Relaxed point defects in Ca3Ga2N4 (I41/acd)

Each is one defect in a periodic cell, named by the atoms that it adds and removes. Nearby atoms may have rearranged, and its site needn't be the most stable one. Unless it was free, the lattice is the bulk crystal's, which may come from another functional.

N in place of one Ca atom (Ca23Ga16N33, charge -2, atomic moments summing to 0.7 μB), loosely relaxed in r2SCAN:
72
Lattice="5.6204 5.6204 -7.853 5.6204 -5.6204 -7.853 -5.6204 5.6204 -7.853" pbc="T T T"
N 5.222 5.146 -21.674
Ga 6.644 4.169 -20.663
Ca 3.886 7.004 -19.755
Ca 3.812 4.047 -19.624
N 5.694 2.737 -19.45
N 2.428 3.082 -17.821
Ca 4.282 1.425 -17.665
Ca 6.991 3.989 -17.73
N 8.808 2.208 -17.497
Ga 1.399 1.852 -16.695
Ca 4.025 4.531 -16.297
Ca 6.951 0.944 -15.859
N 5.652 2.864 -15.949
N 2.812 0.897 -15.677
N 2.76 6.518 -15.738
Ca 9.832 0.934 -15.513
N 0.022 2.729 -15.454
Ca 1.376 4.631 -15.308
Ga 1.309 7.514 -14.776
Ga 4.226 1.995 -14.72
Ga 7.032 3.713 -14.705
N 3.178 3.538 -14.14
N 0.213 6.096 -13.974
N 5.357 0.507 -13.949
Ca 1.252 1.451 -13.731
Ca -1.234 4.062 -13.727
N 8.034 2.431 -13.578
Ga 4.49 4.518 -13.086
Ga 6.704 1.245 -12.814
Ga -0.969 7.002 -12.787
N 0.104 2.789 -12.002
N 4.449 2.75 -11.924
N 3.624 5.745 -11.886
N 7.571 -0.128 -11.784
N 1.88 -0.047 -11.779
Ca 2.217 3.702 -11.844
N -1.909 5.57 -11.773
Ca 4.151 0.317 -11.662
N 5.664 2.392 -11.412
Ca 1.685 6.733 -11.258
Ga 6.54 -1.523 -10.764
Ga -0.882 4.162 -10.804
Ga 1.011 1.316 -10.728
N -2.365 3.069 -10.038
Ca 4.36 3.955 -9.859
Ca 6.936 1.373 -9.787
N -0.381 0.432 -9.711
N 2.328 2.302 -9.68
N 0.393 5.157 -9.724
N 5.35 -0.533 -9.579
Ga 4.223 -1.961 -8.813
Ga -1.432 1.885 -8.809
Ga 1.347 3.703 -8.775
Ca 4.16 0.953 -8.158
N 5.533 2.81 -8.146
Ca -4.27 4.6 -8.117
N 2.803 -0.944 -7.843
N 2.757 4.684 -7.818
Ca 1.218 0.893 -7.678
N -0.09 2.811 -7.571
Ca -1.518 4.647 -7.336
Ga 4.178 3.718 -6.881
N -3.317 3.347 -6.137
Ca 1.209 3.997 -5.859
N 0.568 -0.478 -5.757
Ca -1.512 1.85 -5.78
N 3.192 2.463 -5.731
Ca 1.719 1.319 -4.177
N -0.087 2.846 -4.094
Ca 1.789 -1.54 -3.766
Ga -1.008 1.448 -2.92
N 0.353 0.396 -1.929

N in place of one Ga atom (Ca24Ga15N33, charge +2), loosely relaxed in r2SCAN:
72
Lattice="5.6204 5.6204 -7.853 5.6204 -5.6204 -7.853 -5.6204 5.6204 -7.853" pbc="T T T"
N 5.215 5.188 -21.644
Ga 6.462 4.118 -20.597
Ca 3.955 7.123 -19.791
Ca 3.76 4.151 -19.538
N 5.646 2.794 -19.405
N 2.385 3.168 -17.809
Ca 4.306 1.501 -17.679
Ca 6.907 3.917 -17.583
Ga 1.398 1.876 -16.716
N 5.611 2.766 -15.971
Ca 6.861 0.852 -15.794
Ca 4.315 4.658 -15.83
N 2.791 0.91 -15.7
Ca 1.336 4.681 -15.676
N 2.918 6.567 -15.743
N -0.003 2.773 -15.545
Ca 9.686 1.042 -15.321
Ga 4.199 1.892 -14.774
Ga 7.046 3.699 -14.716
Ga 1.431 7.552 -14.738
N 5.961 5.164 -13.925
N 0.455 6.099 -13.868
N 5.204 0.466 -13.786
N 8.014 2.307 -13.793
Ca -1.345 4.211 -13.796
Ca 1.129 1.693 -13.701
N 3.271 3.2 -13.688
Ga 6.604 1.421 -12.766
Ga 4.724 4.236 -12.783
Ga -0.905 7.026 -12.811
Ca 1.732 4.419 -12.402
N -0.057 3.056 -12.286
Ca 3.787 1.554 -11.873
Ca 3.772 -1.452 -11.775
N 7.564 0.025 -11.785
N 3.734 5.64 -11.811
N -1.908 5.682 -11.783
N 5.637 2.845 -11.566
N 1.794 0.129 -11.375
Ca 1.789 6.894 -11.278
Ga -0.842 4.225 -10.93
Ga 6.587 -1.389 -10.826
N 1.261 0.89 -10.373
N 3.271 -3.156 -9.952
N -2.254 3.095 -10.049
N 0.04 0.549 -9.858
N 2.062 1.87 -9.872
Ca 4.432 4.217 -9.872
N 0.503 5.155 -9.865
Ca 6.964 1.59 -9.85
N 5.282 -0.465 -9.744
Ga 1.301 3.655 -8.924
Ga 4.245 -1.911 -8.831
Ga -1.291 1.993 -8.834
Ca 4.177 0.993 -8.372
N 5.631 2.817 -8.109
N 2.82 4.571 -8.015
N 2.804 -0.907 -7.893
Ca -4.395 4.763 -7.874
N 0.003 2.847 -7.629
Ca 1.51 1.021 -7.385
Ca -1.569 4.598 -7.361
Ga 4.194 3.681 -6.918
Ca -1.303 1.549 -5.858
Ca 1.233 4.065 -5.891
N 3.226 2.456 -5.776
N -3.241 3.385 -5.844
N -0.02 2.841 -4.192
Ca 1.843 1.486 -4.047
Ca 1.86 -1.325 -3.501
Ga -0.903 1.416 -2.95
N 0.451 0.418 -1.965

N in place of one Ga atom (Ca24Ga15N33, charge -2), loosely relaxed in r2SCAN:
72
Lattice="5.6204 5.6204 -7.853 5.6204 -5.6204 -7.853 -5.6204 5.6204 -7.853" pbc="T T T"
N 5.344 5.233 -21.659
Ga 6.543 4.028 -20.709
Ca 3.972 7.147 -19.719
N 5.633 2.805 -19.409
Ca 3.778 4.259 -19.378
N 4.854 5.877 -17.77
Ca 4.209 1.563 -17.68
Ca 6.883 3.952 -17.701
N 2.39 3.322 -17.606
Ga 1.37 1.988 -16.628
Ca 4.011 4.538 -16.132
Ca 6.978 1.045 -15.874
N 5.56 2.843 -15.919
N 2.826 0.937 -15.703
N 2.766 6.49 -15.673
Ca 9.88 1.11 -15.451
N -0.057 2.997 -15.541
Ca 1.5 4.53 -14.816
Ga 1.38 7.517 -14.755
Ga 4.196 1.855 -14.661
Ga 6.961 3.831 -14.734
N 5.306 0.4 -13.897
N 0.261 6.183 -13.873
N 7.984 2.477 -13.708
N 5.974 5.162 -13.748
N 2.421 8.732 -13.655
N 3.2 3.076 -13.495
Ca 1.217 1.5 -13.363
Ga 6.593 1.428 -12.782
Ga 4.668 4.157 -12.734
Ga -0.958 7.113 -12.729
N -0.113 3.183 -12.257
Ca 3.904 -1.504 -12.061
N 7.539 0.019 -11.793
N -2.009 5.755 -11.759
N 1.981 -0.308 -11.749
N 3.725 5.579 -11.74
Ca 1.9 3.905 -11.556
Ca 1.839 6.944 -11.588
N 5.649 2.774 -11.535
Ca 3.844 1.366 -11.307
N 1.358 0.614 -11.029
Ga -0.917 4.307 -10.898
Ga 6.574 -1.401 -10.734
N 5.076 -0.363 -9.966
N 3.237 -3.173 -9.946
N -2.352 3.225 -9.916
Ca 6.867 1.455 -9.804
Ca 4.482 4.155 -9.762
N 2.691 2.602 -9.708
N 0.393 5.192 -9.71
Ga 4.181 -1.768 -8.924
Ga -1.484 1.831 -8.905
Ca 1.223 0.969 -8.714
Ga 1.498 3.793 -8.746
N 5.669 2.881 -8.074
N 2.712 -0.807 -7.944
Ca 4.166 1.125 -7.939
Ca -4.234 4.753 -7.946
Ca -1.3 4.622 -7.774
N 0.042 2.71 -7.688
N 2.813 4.856 -7.737
Ga 4.245 3.863 -6.85
Ca 4.218 -1.449 -5.971
Ca -1.223 1.439 -5.98
N 3.318 2.588 -5.786
Ca 1.307 4.142 -5.845
Ca 1.752 1.241 -4.851
N 0.106 2.738 -4.129
Ca 1.812 -1.393 -3.601
Ga -0.889 1.405 -2.921
N 0.294 0.489 -1.676

N in place of one Ga atom (Ca24Ga15N33, charge -4), loosely relaxed in r2SCAN:
72
Lattice="5.6204 5.6204 -7.853 5.6204 -5.6204 -7.853 -5.6204 5.6204 -7.853" pbc="T T T"
N 5.332 5.288 -21.57
Ga 6.598 4.157 -20.598
N 5.632 2.77 -19.371
Ca 3.756 4.276 -19.392
N 8.804 2.42 -17.768
N 2.36 3.211 -17.779
Ca 4.203 1.549 -17.671
Ca 6.781 3.832 -17.668
N 4.76 5.814 -17.687
Ga 1.345 2.001 -16.691
Ca 3.826 4.471 -16.165
N 5.538 2.887 -15.908
Ca 6.979 1.066 -15.794
N 2.841 0.942 -15.735
N 2.696 6.477 -15.615
N -0.009 3.019 -15.525
Ca 9.879 1.116 -15.414
Ga 4.255 1.878 -14.697
Ga 6.939 3.906 -14.747
Ga 1.338 7.585 -14.718
Ca 1.462 4.624 -14.553
N 5.352 0.424 -13.961
N 0.155 6.275 -13.886
Ca 1.405 1.496 -13.798
N 7.97 2.485 -13.77
N 2.408 8.802 -13.677
N 3.271 3.176 -13.641
Ga 6.624 1.386 -12.795
Ga 4.697 4.144 -12.702
Ga -1.002 7.167 -12.689
N -0.13 3.424 -12.293
Ca 3.711 -1.616 -11.893
Ca -0.983 1.397 -11.864
N 7.492 -0.028 -11.809
N 3.666 5.511 -11.724
N -2.016 5.776 -11.69
N 1.967 -0.172 -11.57
N 1.413 1.174 -11.604
N 5.654 2.719 -11.521
Ca 1.938 3.473 -11.52
Ca 1.69 6.692 -11.448
Ca 3.796 1.266 -11.293
Ga 6.513 -1.436 -10.793
Ga -0.908 4.369 -10.832
N 5.072 -0.413 -9.961
Ca 6.845 1.362 -9.805
N -2.353 3.315 -9.777
Ca 4.512 4.133 -9.758
N 0.415 5.214 -9.63
N 2.833 2.606 -9.518
Ca 1.231 0.968 -9.235
Ga 4.154 -1.752 -8.905
Ga -1.523 1.777 -8.883
Ga 1.558 3.779 -8.685
Ca -4.082 4.652 -8.258
N 2.669 -0.783 -7.99
N 5.649 2.933 -8.033
Ca 4.015 1.252 -7.853
N 0.081 2.641 -7.721
Ca -1.264 4.565 -7.717
N 2.812 4.901 -7.66
Ga 4.276 3.918 -6.793
Ca 4.182 -1.381 -6.009
Ca -1.175 1.428 -5.985
Ca 1.284 4.097 -5.833
N 0.483 -0.469 -5.688
N 3.28 2.652 -5.714
Ca 1.746 1.285 -4.586
N -0.012 2.73 -4.151
Ca 1.958 -1.661 -3.879
Ga -0.98 1.366 -2.92
N 0.251 0.522 -1.682

N in place of one Ga atom (Ca24Ga15N33, charge +3, atomic moments summing to 0.7 μB), loosely relaxed in r2SCAN:
72
Lattice="5.6204 5.6204 -7.853 5.6204 -5.6204 -7.853 -5.6204 5.6204 -7.853" pbc="T T T"
N 5.212 5.198 -21.644
Ga 6.454 4.124 -20.588
Ca 3.894 7.073 -19.86
Ca 3.755 4.136 -19.524
N 5.645 2.792 -19.394
N 2.372 3.173 -17.795
Ca 4.299 1.529 -17.666
Ca 6.9 3.932 -17.577
Ga 1.402 1.877 -16.705
N 5.614 2.767 -15.968
Ca 6.865 0.847 -15.795
Ca 4.301 4.65 -15.799
N 2.917 6.579 -15.75
N 2.789 0.905 -15.684
Ca 1.329 4.695 -15.701
N 0.001 2.791 -15.48
Ca 9.7 1.034 -15.368
Ga 4.211 1.884 -14.765
Ga 7.034 3.694 -14.72
Ga 1.431 7.549 -14.733
N 5.966 5.16 -13.917
N 0.45 6.081 -13.863
N 5.212 0.464 -13.782
N 8.023 2.306 -13.802
Ca 1.202 1.631 -13.735
N 3.28 3.189 -13.677
Ga 6.604 1.423 -12.769
Ga 4.737 4.23 -12.774
Ga -0.896 7.035 -12.807
Ca 1.787 4.458 -12.441
N -0.051 3.06 -12.267
Ca 3.813 1.537 -11.854
Ca 3.767 -1.458 -11.761
N 7.567 0.026 -11.784
N 3.738 5.642 -11.812
N -1.913 5.682 -11.79
N 5.648 2.843 -11.562
N 1.777 0.135 -11.405
Ca 1.796 6.909 -11.257
Ga -0.876 4.292 -10.901
Ga 6.579 -1.388 -10.83
N 1.242 0.9 -10.405
N -2.212 3.059 -10.117
N 3.279 -3.159 -9.922
N 0.015 0.561 -9.897
Ca 6.968 1.588 -9.851
N 2.04 1.884 -9.907
Ca 4.422 4.213 -9.871
N 0.536 5.139 -9.907
N 5.278 -0.464 -9.741
Ga 1.309 3.646 -8.927
Ga 4.246 -1.901 -8.819
Ga -1.28 1.982 -8.849
Ca 4.176 1.005 -8.37
N 5.633 2.811 -8.104
N 2.818 4.564 -8.019
N 2.813 -0.901 -7.87
Ca -4.4 4.748 -7.871
N 0.002 2.852 -7.639
Ca 1.506 1.025 -7.376
Ca -1.576 4.589 -7.321
Ga 4.193 3.684 -6.912
Ca 4.23 -1.403 -5.954
Ca -1.299 1.556 -5.858
Ca 1.239 4.064 -5.892
N 3.229 2.451 -5.771
N -3.249 3.383 -5.835
N -0.022 2.843 -4.187
Ca 1.836 1.488 -4.044
Ca 1.847 -1.324 -3.499
Ga -0.903 1.42 -2.948
N 0.434 0.428 -1.937

N in place of one Ga atom (Ca24Ga15N33, charge +1, atomic moments summing to 0.6 μB), loosely relaxed in r2SCAN:
72
Lattice="5.6204 5.6204 -7.853 5.6204 -5.6204 -7.853 -5.6204 5.6204 -7.853" pbc="T T T"
N 5.208 5.196 -21.651
Ga 6.488 4.185 -20.559
Ca 3.969 7.127 -19.758
Ca 3.765 4.162 -19.542
N 5.65 2.811 -19.404
N 2.394 3.17 -17.807
Ca 4.314 1.519 -17.675
Ca 6.93 3.977 -17.586
Ga 1.403 1.875 -16.714
N 5.61 2.759 -15.963
Ca 4.328 4.67 -15.915
Ca 6.849 0.836 -15.792
N 2.793 0.909 -15.705
N 2.912 6.567 -15.742
Ca 1.347 4.68 -15.647
N 0.005 2.772 -15.543
Ca 9.681 1.054 -15.312
Ga 4.193 1.884 -14.759
Ga 7.041 3.686 -14.72
Ga 1.432 7.561 -14.727
N 5.96 5.152 -13.922
N 0.459 6.104 -13.853
N 5.2 0.445 -13.789
N 8.006 2.299 -13.785
Ca -1.35 4.221 -13.791
Ca 1.126 1.681 -13.666
N 3.255 3.181 -13.665
Ga 6.592 1.41 -12.761
Ga 4.714 4.228 -12.792
Ga -0.896 7.046 -12.802
Ca 1.734 4.411 -12.368
N -0.074 3.074 -12.282
Ca 3.777 -1.432 -11.821
N 7.566 0.025 -11.783
Ca 3.746 1.554 -11.817
N 3.733 5.642 -11.811
N -1.912 5.696 -11.781
N 5.632 2.837 -11.563
N 1.789 0.1 -11.445
Ca 1.793 6.918 -11.27
Ga -0.855 4.24 -10.923
Ga 6.593 -1.388 -10.824
N 1.236 0.87 -10.379
N 3.285 -3.152 -9.954
N -2.266 3.119 -10.029
Ca 4.43 4.215 -9.872
N 0.491 5.165 -9.856
N -0.017 0.491 -9.803
Ca 6.96 1.592 -9.839
N 2.104 1.841 -9.827
N 5.298 -0.46 -9.731
Ga 1.334 3.624 -8.971
Ga -1.271 1.962 -8.867
Ga 4.258 -1.909 -8.837
Ca 4.161 0.996 -8.369
N 5.63 2.819 -8.107
N 2.826 4.577 -8.02
N 2.818 -0.925 -7.878
Ca -4.402 4.767 -7.855
N 0.009 2.842 -7.642
Ca 1.473 0.99 -7.459
Ca -1.558 4.584 -7.427
Ga 4.2 3.691 -6.916
Ca -1.3 1.541 -5.872
N -3.244 3.397 -5.856
Ca 1.236 4.049 -5.915
N 3.233 2.469 -5.772
N -0.013 2.84 -4.194
Ca 1.847 1.485 -4.073
Ca 1.85 -1.324 -3.504
Ga -0.897 1.42 -2.956
N 0.455 0.417 -1.969

N in place of one Ga atom (Ca24Ga15N33, charge -1, atomic moments summing to 0.7 μB), loosely relaxed in r2SCAN:
72
Lattice="5.6204 5.6204 -7.853 5.6204 -5.6204 -7.853 -5.6204 5.6204 -7.853" pbc="T T T"
N 5.328 5.199 -21.678
Ga 6.551 4.073 -20.599
Ca 3.928 7.194 -19.763
Ca 3.779 4.181 -19.515
N 5.651 2.751 -19.404
N 5.248 5.758 -17.913
Ca 4.203 1.531 -17.665
N 2.417 3.353 -17.588
Ca 6.913 3.724 -17.603
Ga 1.386 1.981 -16.64
Ca 4.125 4.601 -16.248
N 5.536 2.811 -15.906
N 2.816 0.928 -15.688
Ca 6.885 0.969 -15.731
N 2.863 6.53 -15.706
N -0.027 2.952 -15.523
Ca 9.796 1.12 -15.436
Ca 1.55 4.538 -14.899
Ga 1.442 7.578 -14.758
Ga 4.172 1.882 -14.66
Ga 6.99 3.805 -14.71
N 0.34 6.206 -13.901
N 5.279 0.419 -13.836
N 8.012 2.36 -13.844
N 5.955 5.165 -13.839
N 3.198 3.077 -13.481
Ca 1.106 1.57 -13.379
Ga 6.62 1.454 -12.771
Ga 4.709 4.156 -12.754
Ga -0.918 7.093 -12.749
N -0.103 3.214 -12.275
Ca 3.812 -1.53 -11.857
N 7.581 0.033 -11.783
N 3.765 5.593 -11.765
N -2.01 5.747 -11.78
N 5.712 2.811 -11.56
Ca 1.919 3.937 -11.626
N 1.64 -0.166 -11.416
Ca 3.842 1.388 -11.4
Ca 1.807 6.822 -11.445
N 0.401 0.507 -11.176
Ga -0.888 4.326 -10.906
Ga 6.605 -1.383 -10.746
N 3.3 -3.161 -9.983
N -2.289 3.189 -9.969
N 5.107 -0.366 -9.949
Ca 6.903 1.493 -9.828
N 2.647 2.584 -9.828
Ca 4.438 4.139 -9.763
N 0.451 5.223 -9.773
Ga 4.24 -1.786 -8.889
Ga -1.415 1.963 -8.838
Ga 1.496 3.797 -8.82
Ca 1.382 0.96 -8.724
N 5.706 2.881 -8.124
Ca 4.285 1.073 -7.973
N 2.756 -0.834 -7.927
Ca -4.332 4.806 -7.786
N 2.81 4.818 -7.775
N 0.077 2.707 -7.733
Ca -1.429 4.608 -7.521
Ga 4.247 3.837 -6.887
Ca 4.211 -1.429 -5.952
Ca -1.213 1.422 -5.944
N -3.173 3.305 -5.872
N 3.343 2.571 -5.802
Ca 1.285 4.117 -5.848
Ca 1.768 1.202 -4.947
N 0.102 2.767 -4.167
Ca 1.752 -1.177 -3.24
Ga -0.835 1.396 -2.945
N 0.361 0.465 -1.735

N in place of one Ga atom (Ca24Ga15N33, charge -3, atomic moments summing to 0.7 μB), loosely relaxed in r2SCAN:
72
Lattice="5.6204 5.6204 -7.853 5.6204 -5.6204 -7.853 -5.6204 5.6204 -7.853" pbc="T T T"
N 5.322 5.285 -21.574
Ga 6.579 4.119 -20.639
N 5.655 2.77 -19.394
Ca 3.759 4.236 -19.419
N 2.378 3.228 -17.761
Ca 4.205 1.523 -17.659
Ca 6.788 3.862 -17.68
N 4.875 5.865 -17.666
Ga 1.349 1.992 -16.717
Ca 3.876 4.498 -16.181
N 5.541 2.881 -15.922
Ca 6.937 1.049 -15.754
N 2.809 0.958 -15.714
N 2.716 6.5 -15.631
Ca 9.853 1.105 -15.452
N -0.012 2.994 -15.52
Ga 4.226 1.893 -14.689
Ga 6.948 3.878 -14.743
Ca 1.479 4.66 -14.682
Ga 1.358 7.602 -14.727
N 5.32 0.436 -13.927
N 0.195 6.27 -13.888
Ca 1.305 1.621 -13.848
N 7.97 2.479 -13.757
N 3.244 3.211 -13.66
Ga 6.613 1.396 -12.783
Ga 4.685 4.158 -12.72
Ga -0.984 7.148 -12.699
N -0.133 3.334 -12.254
Ca 3.743 -1.655 -11.892
Ca -1.095 1.357 -11.868
N 7.522 -0.007 -11.802
N 1.48 1.038 -11.691
N 3.666 5.523 -11.727
N -1.999 5.76 -11.709
N 1.994 -0.209 -11.591
N 5.638 2.739 -11.527
Ca 1.95 3.505 -11.543
Ca 1.682 6.668 -11.37
Ca 3.818 1.254 -11.264
Ga 6.537 -1.416 -10.782
Ga -0.916 4.341 -10.823
N 3.198 -3.187 -9.925
N 5.092 -0.404 -9.936
Ca 6.866 1.401 -9.807
N -2.367 3.31 -9.791
Ca 4.484 4.122 -9.765
N 0.419 5.215 -9.654
N 2.753 2.567 -9.552
Ga 4.172 -1.761 -8.896
Ca 1.218 0.977 -8.863
Ga -1.515 1.811 -8.884
Ga 1.524 3.803 -8.706
Ca -4.112 4.664 -8.225
N 5.639 2.926 -8.05
N 2.691 -0.798 -7.97
Ca 4.088 1.209 -7.871
N 0.062 2.684 -7.677
N 2.806 4.887 -7.686
Ca -1.347 4.563 -7.612
Ga 4.265 3.91 -6.809
Ca 4.214 -1.401 -5.977
Ca -1.186 1.426 -5.972
N -3.189 3.292 -5.928
Ca 1.28 4.09 -5.841
N 0.458 -0.456 -5.746
N 3.289 2.64 -5.72
Ca 1.755 1.271 -4.616
N 0.02 2.731 -4.145
Ca 1.939 -1.631 -3.864
Ga -0.967 1.366 -2.926
N 0.251 0.511 -1.696

Ca in place of one N atom (Ca25Ga16N31, charge +1), relaxed in r2SCAN:
72
Lattice="5.6204 5.6204 -7.853 5.6204 -5.6204 -7.853 -5.6204 5.6204 -7.853" pbc="T T T"
N 5.433 5.168 -21.821
Ga 6.618 4.142 -20.609
Ca 3.794 4.236 -19.488
N 5.679 2.851 -19.388
Ca 3.637 7.289 -19.016
Ca 4.368 1.635 -17.683
Ca 7.002 4.045 -17.686
N 2.418 3.343 -17.599
Ga 1.538 1.851 -16.763
Ca 10.098 0.8 -16.11
Ca 4.113 4.603 -16.083
N 5.668 2.873 -15.908
N 2.93 0.909 -15.767
Ca 7.139 1.099 -15.774
N 2.777 6.499 -15.676
Ca 1.312 4.56 -15.402
N -0.032 2.677 -15.32
Ga 4.345 1.924 -14.719
Ga 6.971 3.82 -14.666
Ga 1.374 7.444 -14.679
N 5.321 0.442 -13.848
Ca 1.727 1.295 -13.814
N 0.248 6.079 -13.841
N 3.267 3.173 -13.675
N 2.374 8.766 -13.731
Ca -1.089 1.658 -13.554
N 7.981 2.511 -13.592
Ga 4.692 4.188 -12.766
Ga 6.568 1.463 -12.708
Ga -0.916 7.167 -12.697
Ca 3.914 -1.338 -12.486
Ca 1.767 4.001 -12.003
N 3.698 5.581 -11.75
N 2.055 -0.186 -11.711
N 7.547 0.069 -11.7
N -2.009 5.862 -11.682
N 5.606 2.796 -11.513
Ca 1.82 6.901 -11.325
Ca 3.84 1.225 -11.199
Ga 0.857 1.291 -11.026
Ga -0.953 4.365 -10.883
Ga 6.562 -1.387 -10.712
N 2.288 2.435 -9.96
Ca 4.31 3.971 -9.873
N 3.311 -3.31 -9.759
N -0.412 0.526 -9.661
Ca 6.753 1.487 -9.706
N 0.407 5.277 -9.723
N 5.286 -0.43 -9.552
N -2.391 3.356 -9.634
Ga 1.429 3.796 -8.878
Ga 4.197 -1.882 -8.775
Ga -1.411 1.992 -8.6
N 5.596 2.811 -8.122
Ca 1.253 0.975 -7.964
Ca -4.084 4.503 -7.996
N 2.767 -0.866 -7.851
Ca 4.218 1.021 -7.88
N 2.856 4.742 -7.892
Ca -1.18 4.773 -7.897
N 0.031 2.857 -7.514
Ga 4.279 3.799 -6.905
N 0.398 -0.361 -5.904
Ca -1.335 1.43 -5.86
Ca 1.33 4.133 -5.903
Ca 4.038 -1.14 -5.796
N 3.308 2.584 -5.769
Ca 1.746 1.379 -4.535
N 0.029 2.868 -4.092
Ca 1.74 -1.243 -3.396
Ga -0.871 1.462 -3.026
N 0.491 0.441 -1.985

Ca in place of one N atom (Ca25Ga16N31, charge +3), relaxed in r2SCAN:
72
Lattice="5.6204 5.6204 -7.853 5.6204 -5.6204 -7.853 -5.6204 5.6204 -7.853" pbc="T T T"
N 5.274 5.179 -21.721
Ga 6.55 4.232 -20.616
Ca 3.71 7.119 -19.726
N 5.631 2.866 -19.371
Ca 3.804 4.316 -19.262
N 2.326 3.175 -17.761
N 5.054 6.076 -17.766
Ca 4.335 1.536 -17.67
Ca 6.775 4.079 -17.665
Ga 1.367 1.852 -16.687
N 5.648 2.867 -16.013
Ca 6.981 0.944 -15.938
Ca 4.377 4.8 -15.813
N 2.789 0.918 -15.712
N 2.805 6.54 -15.685
Ca 1.498 4.549 -15.629
Ca 9.818 0.932 -15.492
N -0.046 2.813 -15.446
Ga 4.237 1.992 -14.951
Ga 7.029 3.777 -14.743
Ga 1.496 7.503 -14.646
N 5.291 0.543 -13.985
Ca 1.115 1.522 -13.771
N 3.251 3.286 -13.84
N 5.99 5.177 -13.807
Ca -1.301 3.974 -13.683
N 7.997 2.506 -13.644
N 0.51 6.083 -13.644
Ga 6.574 1.434 -12.818
Ga 4.654 4.254 -12.786
Ga -0.884 7.083 -12.61
Ca 3.796 1.499 -12.413
Ca 1.743 4.36 -12.319
N -0.022 2.85 -12.037
Ca 3.745 -1.531 -11.912
N 7.47 0.009 -11.81
N -1.918 5.644 -11.766
N 3.689 5.626 -11.783
N 1.992 0.111 -11.623
N 5.483 2.773 -11.569
Ca 1.808 7.005 -11.41
Ga 6.523 -1.397 -10.81
Ga 0.781 1.55 -10.773
Ga -0.973 4.249 -10.768
N 3.239 -3.174 -9.893
N -2.439 3.201 -9.93
Ca 4.37 4.157 -9.852
Ca 6.783 1.551 -9.809
N 5.251 -0.462 -9.669
Ca 3.305 0.741 -9.745
N 0.329 5.183 -9.687
Ga -1.456 1.9 -8.858
Ga 1.33 3.636 -8.925
Ga 4.225 -1.923 -8.804
N 5.56 2.739 -8.076
Ca -4.233 4.595 -8.085
N 2.791 -0.771 -7.932
N 2.794 4.601 -7.93
N -0.025 2.756 -7.648
Ca -1.384 4.646 -7.632
Ca 4.562 0.853 -7.371
Ca 1.536 1.11 -7.126
Ga 4.211 3.71 -6.863
Ca -1.292 1.588 -5.875
Ca 1.273 4.134 -5.891
N 3.29 2.357 -5.796
N -3.222 3.267 -5.798
N -0.003 2.814 -4.17
Ca 1.871 1.523 -3.932
Ca 1.763 -1.401 -3.733
Ga -0.94 1.401 -2.938
N 0.343 0.423 -1.859

Ca in place of one N atom (Ca25Ga16N31, charge +5), loosely relaxed in r2SCAN:
72
Lattice="5.6204 5.6204 -7.853 5.6204 -5.6204 -7.853 -5.6204 5.6204 -7.853" pbc="T T T"
N 5.256 5.2 -21.713
Ga 6.535 4.175 -20.667
Ca 3.646 7.119 -19.832
N 5.698 2.857 -19.385
Ca 3.811 4.29 -19.269
N 2.302 3.19 -17.766
N 4.977 5.988 -17.79
Ca 4.324 1.522 -17.65
Ca 6.781 4.06 -17.657
Ga 1.381 1.856 -16.697
N 5.65 2.877 -16.019
Ca 6.992 1.052 -15.755
Ca 4.364 4.785 -15.796
N 2.803 0.912 -15.723
Ca 1.479 4.577 -15.743
N 2.823 6.556 -15.682
Ca 9.868 0.938 -15.572
N -0.033 2.832 -15.424
Ga 4.249 1.989 -14.961
Ga 7.024 3.82 -14.737
Ga 1.52 7.525 -14.644
N 5.317 0.537 -13.994
N 3.276 3.263 -13.857
Ca 1.171 1.519 -13.84
N 5.984 5.182 -13.783
N 7.975 2.506 -13.677
Ca -1.281 3.98 -13.665
N 0.523 6.117 -13.668
Ga 6.548 1.452 -12.797
Ga 4.655 4.234 -12.785
Ga -0.845 7.094 -12.6
Ca 1.767 4.418 -12.528
Ca 3.813 1.447 -12.437
N 0.105 2.827 -11.924
Ca 3.682 -1.612 -11.836
N 7.463 0.022 -11.804
N -1.881 5.63 -11.781
N 3.674 5.614 -11.782
N 2.018 0.116 -11.584
N 5.466 2.767 -11.568
Ca 1.751 6.843 -11.14
Ga 0.605 1.263 -10.97
Ga 6.497 -1.39 -10.823
Ga -0.967 4.25 -10.73
N -2.443 3.181 -9.981
Ca 4.428 4.184 -9.871
N 3.264 -3.199 -9.846
Ca 6.783 1.571 -9.815
N 5.216 -0.46 -9.69
Ca 3.32 0.78 -9.71
N 0.319 5.273 -9.671
Ga -1.48 1.877 -8.924
Ga 4.218 -1.908 -8.781
Ga 1.197 3.887 -8.75
N 5.536 2.757 -8.097
Ca -4.212 4.581 -8.131
N 2.808 4.568 -7.995
N 2.789 -0.737 -7.917
N 0.032 2.712 -7.789
Ca -1.467 4.61 -7.467
Ca 4.571 0.87 -7.353
Ca 1.573 1.123 -7.007
Ga 4.225 3.71 -6.858
Ca -1.324 1.543 -5.861
N -3.195 3.377 -5.917
N 3.306 2.393 -5.752
Ca 1.304 4.146 -5.805
N -0.011 2.814 -4.208
Ca 1.886 1.528 -3.895
Ca 1.765 -1.381 -3.744
Ga -0.937 1.396 -2.952
N 0.362 0.436 -1.882
